Relaxed structures from a DFT study of a Si dangling bond (backed by two Si and one Ge) near the interface of HfO2/SiO2 on Si0.75Ge0.25(001) strained to Si

They can include metastable forms and reference structures, such as a clean host or a free molecule. Learned potentials proposed many of the starting structures, and made any amorphous part.

A reaction's end (Ge22H4Hf33O130Si100), relaxed in r2SCAN:
289
Lattice="10.8885 0 0 0 10.8885 0 1.0626 -0.3853 38.1647" pbc="T T T"
O 2.855 2.755 0.077
O 8.324 8.124 0.127
Si 4.059 3.855 0.222
Si 9.486 9.262 0.201
Si 1.605 1.741 0.325
Si 2.009 7.048 0.292
Si 4.082 9.378 0.274
Si 7.215 6.971 0.401
Si 7.514 1.793 0.484
Si 9.155 3.561 0.482
Ge 2.838 0.045 1.533
Si 0.256 8.129 1.496
Si 8.525 0.042 1.632
Si 5.689 2.764 1.604
Si 3.081 5.496 1.635
Ge 5.599 8.171 1.627
Ge 8.315 5.378 1.729
Ge 0.078 2.744 1.762
Si 4.308 1.362 2.928
Ge 1.57 4.199 2.992
Si 9.822 6.777 2.955
Si 1.533 9.51 2.964
Ge 7.033 9.601 2.964
Si 6.929 4.078 3.13
Si 4.348 6.794 3.106
Si 9.779 1.281 3.171
Ge 2.947 2.723 4.346
Ge 8.416 8.146 4.34
Si 5.624 0.026 4.365
Si 8.357 2.699 4.422
Si 0.214 5.495 4.428
Si 2.924 8.186 4.363
Si 5.664 5.459 4.508
Si 0.272 10.829 4.463
Si 6.986 1.35 5.744
Si 1.579 6.84 5.748
Si 1.609 1.351 5.791
Si 4.27 4.091 5.777
Si 9.749 4.08 5.771
Si 7.058 6.815 5.815
Si 4.301 9.53 5.762
Si 9.754 9.504 5.767
Ge 8.364 -0.016 7.128
Si 0.231 2.715 7.143
Ge 5.621 2.698 7.133
Si 2.983 0.025 7.158
Ge 2.919 5.469 7.153
Si 8.426 5.458 7.163
Ge 11.082 8.132 7.164
Si 5.672 8.174 7.159
Si 9.759 1.349 8.501
Si 1.559 4.088 8.537
Ge 7.008 4.101 8.52
Si 4.333 6.799 8.542
Ge 1.586 9.55 8.534
Si 4.311 1.35 8.581
Si 9.739 6.784 8.594
Si 7.022 9.512 8.557
Si 5.708 0.005 9.931
Si 11.043 -0.022 9.898
Ge 8.385 2.685 9.909
Si 2.964 2.776 9.888
Si 5.648 5.439 9.939
Si 11.115 5.43 9.941
Ge 2.981 8.162 9.949
Si 8.372 8.16 9.942
Si 1.554 1.386 11.107
Si 9.7 4.104 11.263
Si 1.591 6.78 11.319
Si 6.988 6.807 11.284
Si 4.389 9.543 11.296
Si 7.07 1.307 11.361
Si 4.334 4.069 11.357
Si 9.716 9.513 11.353
Ge 2.93 0.089 12.497
Ge 11.032 2.625 12.513
Si 5.732 2.678 12.724
Si 3.035 5.531 12.698
Ge 8.338 5.457 12.691
Si 11.12 8.148 12.676
Si 8.353 -0.068 12.811
Ge 5.701 8.175 12.758
Ge 1.492 4.129 13.794
Si 4.563 1.01 13.944
Si 1.673 9.548 13.877
Si 9.777 1.302 14.072
Si 9.723 6.862 14.079
Si 6.994 4.076 14.165
Si 4.245 6.922 14.208
Ge 6.975 9.548 14.376
H 3.865 2.283 14.743
Si 10.892 5.232 15.232
Si 0.579 0.151 15.265
Si 2.458 2.677 15.29
Si 8.721 2.954 15.333
Si 5.843 5.748 15.449
Si 3.328 8.822 15.374
O 1.692 1.315 15.65
Si 8.228 7.86 15.624
Si 5.121 10.468 15.701
O 9.839 4.081 15.803
O 7.077 6.727 15.889
H 0.821 5.786 16.331
O 2.909 3.423 16.627
O 8.192 2.199 16.682
O 11.22 10.288 16.704
O 2.468 8.645 16.811
O 5.114 5.385 16.868
O 8.882 8.106 17.121
Si 1.29 9.374 17.671
O 6.448 3.527 18.059
Si 7.847 2.719 18.174
Si 2.547 3.429 18.206
O 10.011 5.942 18.153
O 1.03 4.012 18.332
Si 5.31 4.651 18.285
Si 9.771 7.534 18.36
O 11.205 8.282 18.372
O 9.19 3.506 18.679
O 2.656 1.929 18.76
O 3.82 4.239 18.823
Si 10.452 4.538 18.849
O 1.977 10.273 18.832
O 7.463 1.5 19.135
O 5.957 5.575 19.449
Si 2.058 0.757 19.687
O 8.996 7.762 19.797
O 11.436 1.258 20.047
O 6.651 10.077 20.149
Si 7.52 0.547 20.422
O 10.666 4.808 20.415
O 9.112 0.246 20.625
O 2.918 0.577 21.038
Si 6.368 5.191 20.972
Si 10.38 1.026 21.222
O 7.803 4.525 21.263
Si 9.177 7.996 21.396
Hf 5.978 8.804 21.471
O 5.257 4.16 21.59
O 6.36 6.664 21.673
O 7.056 1.219 21.809
O 3.228 5.759 21.826
O 10.344 8.957 21.77
Hf 9.681 4.46 22.02
O 10.025 2.417 22.057
O 4.129 8.232 22.052
O 9.294 6.585 22.25
O 7.832 8.575 22.22
O 2.829 3.142 22.326
O 1.53 7.698 22.318
Si 3.866 4.366 22.353
O 11.043 0.283 22.503
Si 2.993 7.185 22.537
O 5.373 10.28 22.738
Hf 3.132 1.032 22.95
O 11.273 4.813 23.318
Hf 0.678 9.234 23.296
Hf 7.56 6.642 23.5
O 2.57 9.955 23.455
Hf 6.562 0.85 23.695
O 4.885 1.957 23.746
O 1.579 1.813 23.903
O 3.822 4.599 24.01
O 6.452 5.008 23.98
Hf 10.423 1.538 24.122
O 8.841 4.867 24.119
O 8.396 1.986 24.164
O 3.327 7.204 24.212
O 5.86 7.615 24.21
Hf 1.829 3.827 24.34
Hf 4.422 9.193 24.289
O 11.447 7.827 24.83
Hf 10.414 6.033 24.901
O 10.619 10.6 24.898
O 8.714 7.452 24.954
Hf 5.022 5.919 25.146
O 6.209 10.145 25.051
O 3.704 0.331 25.223
Hf 7.485 3.605 25.175
O 10.984 3.068 25.424
O 1.363 5.477 25.636
O 6.567 1.668 25.705
Hf 4.527 2.193 25.884
O 2.703 3.008 26.064
O 5.571 4.006 26.091
Hf 2.143 7.313 26.175
O 3.703 8.768 26.194
O 6.686 6.263 26.485
O 3.745 6.017 26.671
O 8.59 9.763 26.687
O 9.773 5.988 26.773
Hf 6.804 -0.253 26.916
Hf 8.283 7.58 26.949
O 1.443 0.768 27.01
O 1.267 9.113 27.033
Hf 10.508 10.413 26.953
O 7.982 3.749 27.067
Hf 3.007 10.467 27.069
O 9.912 1.445 27.195
Hf 0.926 2.707 27.32
O 4.681 0.881 27.514
O 6.481 8.807 27.716
Hf 6.496 4.907 28.053
O 1.933 6.897 28.235
O 9.959 7.936 28.185
O 7.255 1.124 28.349
O 10.376 3.905 28.363
Hf 8.864 2.487 28.538
O 2.228 3.783 28.481
O 4.892 3.657 28.613
Hf 3.365 5.463 28.654
O 8.007 6.163 28.712
Hf 9.94 5.845 28.914
O 5.211 6.378 29.008
O 2.758 9.712 29.03
O 10.607 10.325 29.035
Hf 0.82 8.502 29.14
Hf 5.587 1.871 29.362
O 0.913 1.857 29.507
Hf 5.755 8.316 29.548
O 7.286 3.459 29.563
O 5.4 10.471 29.818
O 3.719 1.495 30.054
O 11.056 6.925 30.275
O 9.265 1.87 30.432
Hf 2.347 2.957 30.359
O 2.897 5.1 30.541
O 7.372 8.19 30.525
Hf 10.889 0.479 30.744
Hf 3.599 10.35 30.68
O 9.525 4.655 30.895
O 4.392 8.456 31.047
O 0.904 9.349 31.048
O 5.84 2.491 31.395
Hf 7.917 3.23 31.553
O 1.937 0.843 31.759
O 1.043 3.675 31.809
Si 10.564 4.489 32.112
Si 7.699 8.392 32.095
O 3.49 3.365 32.23
O 7.062 4.917 32.226
Hf 11.152 7.854 32.3
O 9.869 0.081 32.434
O 2.38 7.197 32.417
O 9.159 7.831 32.364
O 7.449 9.94 32.463
Hf 2.501 5.169 32.616
Si 4.822 2.586 32.67
O 7.793 1.692 32.788
O 11.221 5.798 32.782
O 6.487 7.578 32.911
O 3.2 9.822 32.857
O 4.252 1.1 33.038
Si 8.395 0.232 33.076
Si 2.738 0.46 33.146
O 4.713 5.928 33.095
Hf 4.042 7.936 33.117
O 9.743 3.569 33.209
Si 6.362 5.924 33.242
O 5.434 3.304 34.002
O 11.191 8.706 34.091
O 1.915 0.765 34.464
O 2.428 5.17 34.577
O 8.252 0.043 34.699
O 7.176 5.824 34.654
Si 9.968 3.416 34.871
O 3.405 7.585 34.974
O 11.497 2.869 35.206
O 8.778 2.486 35.412
O 9.629 4.895 35.412
O 9.251 7.452 35.394
O 3.479 2.529 35.478
Si 5.107 2.781 35.529
Si 10.751 8.119 35.52
Si 1.947 1.948 35.582
Si 8.481 6.043 35.61
Si 2.429 6.421 35.599
Si 7.796 1.218 35.709
O 6.184 1.546 35.664
O 11.81 6.952 35.881
O 5.446 3.776 36.778
O 10.815 9.194 36.768
O 1.855 1.258 37.045
O 2.841 5.844 37.066
O 7.869 5.964 37.112
O 8.122 0.75 37.212
H 5.798 9.564 37.232
H 10.718 3.614 37.33
O 4.032 7.893 37.964

A reaction's end (Ge22H4Hf33O130Si100), relaxed in r2SCAN:
289
Lattice="10.8885 0 0 0 10.8885 0 1.0626 -0.3853 38.1647" pbc="T T T"
O 2.807 2.793 0.077
O 8.272 8.165 0.118
Si 4.019 3.883 0.217
Si 9.445 9.292 0.19
Si 1.564 1.77 0.323
Si 1.964 7.076 0.289
Si 4.026 9.413 0.261
Si 7.174 7.002 0.389
Si 7.473 1.825 0.48
Si 9.108 3.597 0.473
Ge 2.792 0.079 1.531
Si 0.206 8.158 1.489
Si 8.483 0.075 1.624
Si 5.643 2.795 1.598
Si 3.039 5.529 1.63
Ge 5.547 8.203 1.605
Ge 8.268 5.413 1.723
Ge 10.918 2.778 1.75
Si 4.254 1.401 2.923
Si 9.767 6.817 2.95
Ge 6.973 9.642 2.942
Ge 1.516 4.239 2.979
Si 1.478 9.548 2.955
Si 6.876 4.119 3.121
Si 4.297 6.836 3.096
Si 9.727 1.322 3.163
Ge 2.887 2.763 4.336
Ge 8.352 8.191 4.321
Si 5.568 0.065 4.352
Si 8.302 2.741 4.412
Si 0.159 5.533 4.417
Si 2.868 8.227 4.352
Si 0.215 -0.018 4.455
Si 5.609 5.502 4.498
Si 6.926 1.394 5.731
Si 1.52 6.881 5.736
Si 9.686 9.549 5.749
Si 4.236 9.579 5.749
Si 1.542 1.4 5.783
Si 4.21 4.134 5.762
Si 9.688 4.127 5.761
Si 6.994 6.87 5.801
Ge 8.303 0.033 7.114
Si 2.913 0.073 7.145
Ge 5.558 2.741 7.119
Si 11.052 2.765 7.139
Ge 2.857 5.507 7.14
Si 8.361 5.512 7.142
Si 5.604 8.228 7.147
Ge 11.009 8.172 7.139
Si 9.681 1.406 8.497
Si 1.494 4.137 8.533
Ge 6.939 4.163 8.495
Si 4.261 6.85 8.522
Ge 1.495 9.602 8.504
Si 6.952 9.573 8.542
Si 4.235 1.404 8.566
Si 9.672 6.828 8.58
Si 10.972 0.036 9.885
Si 5.632 0.066 9.916
Si 2.891 2.823 9.889
Ge 8.309 2.761 9.896
Si 5.573 5.488 9.916
Si 11.043 5.479 9.935
Ge 2.876 8.199 9.906
Si 8.303 8.215 9.915
Si 1.488 1.422 11.111
Si 6.941 6.838 11.248
Si 4.27 9.594 11.229
Si 6.933 1.442 11.34
Si 9.651 4.142 11.268
Si 4.247 4.151 11.348
Si 1.495 6.846 11.315
Si 9.627 9.576 11.328
Ge 2.897 0.143 12.489
Ge 10.997 2.675 12.535
Si 8.275 0.079 12.721
Ge 8.284 5.498 12.679
Si 2.908 5.566 12.694
Ge 5.546 8.145 12.655
Si 11.041 8.235 12.673
Si 5.595 2.78 12.771
Ge 1.521 4.075 13.88
Si 1.602 9.63 13.871
Ge 6.502 9.916 13.982
Si 4.261 1.31 14.064
Si 9.712 1.341 14.074
Si 9.711 6.862 14.053
Si 6.945 4.151 14.173
Si 4.148 6.942 14.192
Si 2.621 2.498 15.215
Si 10.887 5.228 15.221
Si 0.502 0.188 15.312
Si 8.67 2.998 15.329
Si 3.247 8.851 15.343
Si 5.824 5.858 15.425
H 8.035 9.247 15.379
O 1.52 1.4 15.745
O 6.949 7.013 15.736
Si 8.356 7.817 15.723
Si 4.99 10.555 15.665
O 9.766 4.144 15.8
H 0.751 5.854 16.328
O 3.105 3.28 16.555
O 8.191 2.196 16.67
O 11.152 10.245 16.719
O 2.432 8.655 16.797
O 5.222 5.474 16.891
O 8.924 7.871 17.241
Si 1.264 9.368 17.682
Si 2.677 3.344 18.113
O 6.562 3.587 18.078
Si 7.912 2.698 18.183
O 1.148 3.913 18.254
Si 5.389 4.678 18.278
O 10.169 5.837 18.266
O 11.245 8.249 18.425
Si 9.87 7.407 18.465
O 9.307 3.398 18.677
O 2.781 1.875 18.753
O 3.902 4.209 18.758
O 1.961 10.273 18.829
Si 10.597 4.396 18.869
O 7.478 1.486 19.138
O 5.982 5.594 19.476
Si 2.118 0.75 19.688
O 9.065 7.655 19.872
O 0.631 1.308 20.07
O 6.74 10.036 20.158
Si 7.59 0.522 20.419
O 10.812 4.614 20.445
O 9.194 0.251 20.587
O 2.975 0.535 21.036
Si 6.421 5.172 20.981
Si 10.449 1.022 21.224
O 7.87 4.514 21.239
Si 9.233 7.951 21.456
Hf 6.041 8.771 21.48
O 5.316 4.135 21.6
O 6.421 6.633 21.705
O 7.135 1.175 21.819
O 3.278 5.728 21.832
O 10.381 8.943 21.798
Hf 9.742 4.425 22.024
O 10.054 2.38 22.095
O 4.188 8.197 22.055
O 2.882 3.11 22.323
O 9.371 6.546 22.31
O 1.583 7.679 22.312
O 7.884 8.533 22.259
Si 3.916 4.335 22.355
O 11.115 0.263 22.496
Si 3.044 7.158 22.537
O 5.437 10.241 22.742
Hf 3.173 1.009 22.947
O 11.316 4.786 23.329
Hf 0.735 9.214 23.305
Hf 7.6 6.603 23.531
O 2.629 9.928 23.456
Hf 6.612 0.819 23.701
O 4.931 1.921 23.741
O 1.625 1.792 23.911
O 3.865 4.563 24.016
O 6.49 4.969 23.994
Hf 10.466 1.511 24.127
O 8.881 4.827 24.143
O 8.437 1.949 24.188
O 3.37 7.175 24.213
O 5.902 7.581 24.231
Hf 1.872 3.803 24.35
Hf 4.47 9.164 24.295
O 11.492 7.801 24.829
Hf 10.451 6.01 24.906
O 10.661 10.569 24.896
O 8.754 7.43 24.972
O 6.244 10.12 25.06
O 3.738 0.311 25.228
Hf 7.523 3.571 25.191
Hf 5.056 5.887 25.157
O 11.022 3.041 25.428
O 1.399 5.453 25.643
O 6.599 1.64 25.715
Hf 4.559 2.168 25.882
O 2.739 2.986 26.075
O 5.605 3.979 26.107
Hf 2.178 7.291 26.181
O 3.733 8.747 26.196
O 6.719 6.24 26.492
O 3.778 5.995 26.679
O 8.619 9.744 26.692
O 9.811 5.968 26.782
Hf 6.838 -0.269 26.926
O 1.469 0.748 27.012
Hf 8.313 7.56 26.96
O 1.297 9.093 27.035
Hf 10.538 10.393 26.956
O 8.012 3.73 27.081
Hf 3.036 10.449 27.068
O 9.936 1.425 27.198
Hf 0.953 2.687 27.326
O 4.704 0.87 27.521
O 6.505 8.792 27.722
Hf 6.524 4.89 28.063
O 1.963 6.88 28.24
O 9.988 7.921 28.189
O 7.278 1.106 28.362
O 10.404 3.884 28.37
Hf 8.891 2.466 28.545
O 2.25 3.765 28.488
O 4.913 3.652 28.63
Hf 3.395 5.442 28.663
O 8.038 6.146 28.717
Hf 9.97 5.825 28.917
O 5.237 6.366 29.017
O 2.782 9.697 29.032
O 10.631 10.309 29.037
Hf 0.848 8.486 29.142
Hf 5.604 1.857 29.367
O 0.929 1.839 29.509
O 7.307 3.44 29.568
Hf 5.767 8.308 29.551
O 5.416 10.465 29.827
O 3.734 1.486 30.059
O 11.081 6.911 30.279
O 9.286 1.858 30.442
Hf 2.357 2.944 30.366
O 2.906 5.09 30.547
O 7.386 8.185 30.523
Hf 10.903 0.464 30.749
Hf 3.612 10.343 30.684
O 9.537 4.647 30.89
O 4.403 8.449 31.051
O 0.923 9.339 31.05
O 5.85 2.484 31.4
Hf 7.929 3.221 31.556
O 1.948 0.836 31.76
O 1.049 3.665 31.813
Si 10.572 4.484 32.111
Si 7.708 8.38 32.094
O 3.494 3.356 32.233
O 7.065 4.908 32.219
Hf 11.16 7.846 32.299
O 9.878 0.067 32.439
O 2.386 7.192 32.42
O 9.167 7.814 32.36
O 7.459 9.926 32.471
Hf 2.507 5.163 32.618
Si 4.828 2.581 32.672
O 7.8 1.68 32.786
O 11.228 5.791 32.784
O 6.491 7.567 32.903
O 3.21 9.818 32.862
O 4.26 1.097 33.047
Si 8.403 0.222 33.08
O 4.712 5.921 33.092
Hf 4.047 7.93 33.117
Si 2.746 0.456 33.15
O 9.737 3.57 33.204
Si 6.362 5.915 33.234
O 5.431 3.31 34.001
O 11.186 8.712 34.084
O 1.912 0.765 34.461
O 2.424 5.172 34.581
O 7.17 5.817 34.648
O 8.247 0.045 34.704
Si 9.957 3.42 34.867
O 3.404 7.584 34.974
O 11.485 2.872 35.198
O 8.763 2.494 35.406
O 9.621 4.901 35.407
O 9.242 7.457 35.385
O 3.467 2.533 35.473
Si 5.093 2.789 35.525
Si 10.739 8.129 35.512
Si 1.934 1.953 35.574
Si 8.472 6.048 35.602
Si 2.42 6.428 35.596
Si 7.781 1.226 35.703
O 6.169 1.553 35.66
O 11.802 6.965 35.876
O 5.422 3.788 36.775
O 10.791 9.208 36.758
O 1.829 1.27 37.039
O 2.819 5.856 37.069
O 7.852 5.978 37.102
O 8.097 0.767 37.211
H 5.736 9.602 37.217
H 10.672 3.648 37.321
O 3.968 7.934 37.957

A reaction's end (Ge22H4Hf33O130Si100), relaxed in HSE06:
289
Lattice="10.8885 0 0 0 10.8885 0 1.0626 -0.3853 38.1647" pbc="T T T"
O 2.856 2.743 0.102
Si 4.056 3.841 0.236
O 8.327 8.117 0.153
Si 9.488 9.253 0.214
Si 1.607 1.728 0.338
Si 2.01 7.05 0.297
Si 4.081 9.375 0.286
Si 7.215 6.968 0.413
Si 7.508 1.785 0.502
Si 9.144 3.547 0.502
Si 0.258 8.122 1.506
Ge 2.838 0.038 1.551
Si 8.524 0.033 1.641
Si 5.686 2.757 1.62
Si 3.079 5.492 1.638
Ge 5.596 8.165 1.638
Ge 8.312 5.371 1.742
Ge 0.074 2.734 1.771
Si 4.308 1.355 2.942
Ge 1.567 4.196 2.993
Si 9.824 6.77 2.961
Si 1.531 9.502 2.975
Ge 7.031 9.596 2.972
Si 6.925 4.071 3.141
Si 4.346 6.783 3.113
Si 9.777 1.27 3.179
Ge 2.944 2.719 4.349
Ge 8.416 8.139 4.343
Si 5.623 0.02 4.372
Si 8.357 2.693 4.425
Si 0.212 5.488 4.433
Si 2.924 8.18 4.367
Si 5.662 5.453 4.516
Si 0.271 10.822 4.471
Si 6.986 1.345 5.745
Si 1.578 6.835 5.747
Si 1.608 1.346 5.794
Si 4.267 4.086 5.779
Si 9.748 4.074 5.773
Si 7.058 6.809 5.819
Si 4.3 9.524 5.765
Si 9.753 9.498 5.769
Ge 8.363 -0.021 7.126
Si 0.231 2.71 7.141
Ge 5.619 2.693 7.131
Si 2.983 0.021 7.157
Ge 2.917 5.466 7.153
Si 8.427 5.452 7.161
Ge 11.081 8.126 7.163
Si 5.672 8.169 7.158
Si 9.76 1.345 8.498
Si 1.556 4.083 8.533
Ge 7.007 4.097 8.518
Si 4.334 6.795 8.539
Ge 1.585 9.546 8.531
Si 4.31 1.344 8.58
Si 9.738 6.777 8.592
Si 7.021 9.508 8.554
Si 5.708 0.002 9.926
Si 11.04 -0.027 9.891
Ge 8.385 2.68 9.904
Si 2.963 2.774 9.88
Si 5.646 5.436 9.932
Si 11.115 5.425 9.935
Ge 2.983 8.16 9.945
Si 8.371 8.156 9.935
Si 1.55 1.385 11.092
Si 4.333 4.067 11.347
Si 9.699 4.103 11.254
Si 1.59 6.776 11.31
Si 6.984 6.806 11.271
Si 4.391 9.544 11.292
Si 9.714 9.51 11.344
Si 7.069 1.301 11.355
Ge 2.922 0.087 12.483
Ge 11.029 2.621 12.5
Si 5.727 2.674 12.711
Si 3.038 5.533 12.685
Ge 8.334 5.456 12.675
Si 11.117 8.141 12.661
Ge 5.703 8.173 12.749
Si 8.352 -0.075 12.802
Ge 1.496 4.126 13.773
Si 4.558 1.006 13.929
Si 1.673 9.537 13.86
Si 9.777 1.296 14.059
Si 6.991 4.073 14.145
Si 9.718 6.86 14.063
Si 4.248 6.921 14.198
Ge 6.972 9.544 14.367
H 3.886 2.287 14.745
Si 0.583 0.146 15.242
Si 10.886 5.224 15.206
Si 2.466 2.667 15.266
Si 8.714 2.949 15.312
Si 5.849 5.744 15.435
Si 3.334 8.825 15.354
O 1.702 1.304 15.608
Si 8.228 7.856 15.613
Si 5.123 10.469 15.692
O 9.83 4.076 15.766
O 7.082 6.722 15.868
H 0.803 5.777 16.312
O 2.893 3.411 16.61
O 8.185 2.204 16.664
O 11.231 10.295 16.686
O 2.477 8.657 16.793
O 5.129 5.374 16.854
O 8.885 8.097 17.108
Si 1.298 9.381 17.651
O 6.45 3.521 18.058
Si 7.852 2.72 18.158
Si 2.541 3.429 18.187
O 10.025 5.951 18.154
O 1.033 4.024 18.323
Si 5.313 4.644 18.272
Si 9.78 7.541 18.348
O 11.212 8.291 18.346
O 9.192 3.517 18.649
O 2.639 1.934 18.75
O 3.82 4.232 18.795
Si 10.454 4.542 18.839
O 1.978 10.277 18.818
O 7.482 1.503 19.125
O 5.948 5.565 19.443
Si 2.051 0.759 19.675
O 9.018 7.777 19.788
O 11.428 1.245 20.043
O 6.648 10.085 20.136
Si 7.519 0.551 20.412
O 10.652 4.789 20.407
O 9.106 0.247 20.63
O 2.913 0.591 21.023
Si 6.356 5.192 20.968
Si 10.376 1.024 21.22
O 7.787 4.531 21.27
Si 9.176 7.993 21.39
Hf 5.973 8.805 21.451
O 5.243 4.172 21.591
O 6.346 6.665 21.663
O 7.048 1.22 21.796
O 3.218 5.772 21.835
O 10.33 8.95 21.801
Hf 9.671 4.46 22.016
O 10.023 2.413 22.055
O 4.132 8.238 22.052
O 9.283 6.58 22.235
O 7.823 8.562 22.198
O 2.824 3.159 22.333
O 1.536 7.718 22.318
Si 3.857 4.381 22.358
O 11.039 0.284 22.501
Si 2.995 7.2 22.54
O 5.395 10.265 22.738
Hf 3.115 1.044 22.935
O 11.252 4.809 23.322
Hf 0.682 9.244 23.303
O 2.579 9.969 23.448
Hf 7.551 6.644 23.49
Hf 6.559 0.854 23.683
O 4.868 1.941 23.736
O 1.569 1.827 23.889
O 3.817 4.61 24.012
O 6.448 5.015 23.989
Hf 10.421 1.549 24.115
O 8.831 4.873 24.114
O 8.39 1.995 24.162
O 3.327 7.218 24.212
O 5.858 7.612 24.216
Hf 1.822 3.837 24.344
Hf 4.426 9.201 24.29
O 11.443 7.834 24.831
Hf 10.405 6.041 24.896
O 8.706 7.444 24.948
O 10.622 10.618 24.899
O 6.206 10.159 25.053
O 3.698 0.332 25.236
Hf 7.476 3.612 25.18
Hf 5.022 5.921 25.156
O 10.986 3.065 25.426
O 1.355 5.489 25.623
O 6.556 1.681 25.686
Hf 4.518 2.188 25.871
O 2.696 3.01 26.057
O 5.564 4.009 26.095
Hf 2.139 7.319 26.176
O 3.693 8.776 26.191
O 6.681 6.266 26.494
O 3.736 6.026 26.674
O 8.595 9.766 26.685
O 9.767 5.996 26.77
Hf 6.811 -0.247 26.915
Hf 8.284 7.579 26.948
O 1.444 0.771 27.021
O 1.266 9.12 27.039
Hf 10.513 10.427 26.954
O 7.968 3.752 27.074
Hf 3.006 10.469 27.078
O 9.917 1.454 27.209
Hf 0.923 2.709 27.324
O 4.68 0.897 27.512
O 6.492 8.82 27.723
Hf 6.495 4.916 28.062
O 1.928 6.899 28.233
O 9.96 7.93 28.186
O 7.248 1.137 28.341
O 10.371 3.911 28.364
Hf 8.859 2.495 28.543
O 2.228 3.782 28.483
O 4.895 3.676 28.633
Hf 3.363 5.466 28.656
O 8.009 6.17 28.711
Hf 9.941 5.854 28.91
O 5.203 6.394 29.009
O 2.759 9.713 29.04
O 10.609 10.324 29.033
Hf 0.817 8.505 29.14
Hf 5.584 1.878 29.363
O 0.91 1.863 29.522
O 7.285 3.46 29.573
Hf 5.759 8.329 29.554
O 5.395 10.477 29.809
O 3.721 1.501 30.06
O 11.052 6.929 30.275
O 9.255 1.863 30.43
Hf 2.348 2.963 30.363
O 2.885 5.097 30.539
O 7.371 8.208 30.537
Hf 10.883 0.478 30.744
Hf 3.602 10.359 30.686
O 9.533 4.637 30.919
O 0.888 9.349 31.047
O 4.406 8.475 31.059
O 5.847 2.483 31.406
Hf 7.919 3.229 31.561
O 1.938 0.834 31.762
O 1.057 3.675 31.825
Si 10.576 4.481 32.131
Si 7.707 8.399 32.102
O 3.504 3.376 32.223
O 7.067 4.912 32.247
Hf 11.154 7.852 32.304
O 9.873 0.088 32.438
O 2.392 7.201 32.421
O 9.165 7.837 32.362
O 7.459 9.943 32.482
Hf 2.509 5.175 32.618
Si 4.822 2.586 32.674
O 7.807 1.695 32.798
O 11.235 5.798 32.776
O 6.503 7.58 32.918
O 3.207 9.828 32.861
O 4.243 1.106 33.036
Si 8.405 0.237 33.087
O 4.729 5.942 33.105
Hf 4.051 7.941 33.123
Si 2.736 0.461 33.15
O 9.771 3.568 33.239
Si 6.376 5.931 33.254
O 5.424 3.293 34.012
O 11.185 8.697 34.099
O 1.916 0.769 34.467
O 2.439 5.185 34.578
O 8.262 0.048 34.709
O 7.187 5.832 34.665
Si 9.983 3.412 34.897
O 3.417 7.594 34.979
O 11.509 2.865 35.24
O 8.797 2.477 35.429
O 9.627 4.886 35.438
O 9.265 7.441 35.412
O 3.486 2.511 35.496
Si 5.11 2.768 35.538
Si 10.759 8.114 35.531
Si 1.955 1.936 35.599
Si 8.487 6.039 35.626
Si 2.444 6.431 35.601
Si 7.806 1.218 35.72
O 6.196 1.544 35.664
O 11.828 6.96 35.887
O 5.445 3.753 36.795
O 10.816 9.182 36.784
O 1.87 1.235 37.055
O 2.851 5.855 37.068
O 7.87 5.969 37.124
O 8.117 0.755 37.225
H 5.798 9.563 37.247
H 10.697 3.596 37.347
O 4.026 7.899 37.98
